Relaxed point defects in W2B (I4/m)

Each is one defect in a periodic cell, named by the atoms that it adds and removes. Nearby atoms may have rearranged, and its site needn't be the most stable one. Unless it was free, the lattice is the bulk crystal's, which may come from another functional.

One interstitial H atom (B12HW24), relaxed in r2SCAN with the lattice free:
37
Lattice="-5.5709 -5.5711 0 11.1425 -0.0006 0 -8.3564 -8.3566 7.1509" pbc="T T T"
B -2.786 -2.793 1.073
B 2.793 -2.789 1.073
H 0.004 -2.791 1.186
B -5.568 -5.572 1.303
B 0.005 -5.58 1.303
W -4.567 -7.411 2.411
W 0.983 -7.443 2.376
W -1.858 -6.55 2.385
W 3.7 -6.539 2.384
W -3.706 -4.603 2.385
W 1.879 -4.614 2.384
W -0.996 -3.742 2.411
W 4.596 -3.71 2.376
B 0.008 -5.585 3.462
B 5.571 -5.569 3.462
B -2.776 -8.367 3.703
B 2.784 -8.358 3.703
W -7.382 -10.227 4.773
W -1.805 -10.23 4.767
W -4.645 -9.338 4.756
W 0.919 -9.334 4.757
W -6.49 -7.386 4.756
W -0.911 -7.391 4.757
W -3.752 -6.497 4.773
W 1.813 -6.494 4.767
B -8.35 -8.357 5.823
B -2.785 -8.367 5.823
B -11.147 -11.154 6.064
B -5.558 -11.141 6.064
W -10.178 -13.022 7.142
W -4.591 -13.01 7.139
W -7.401 -12.149 7.116
W -1.864 -12.125 7.149
W -3.699 -10.17 7.149
W -9.305 -10.146 7.116
W -6.528 -9.273 7.142
W -0.972 -9.285 7.139
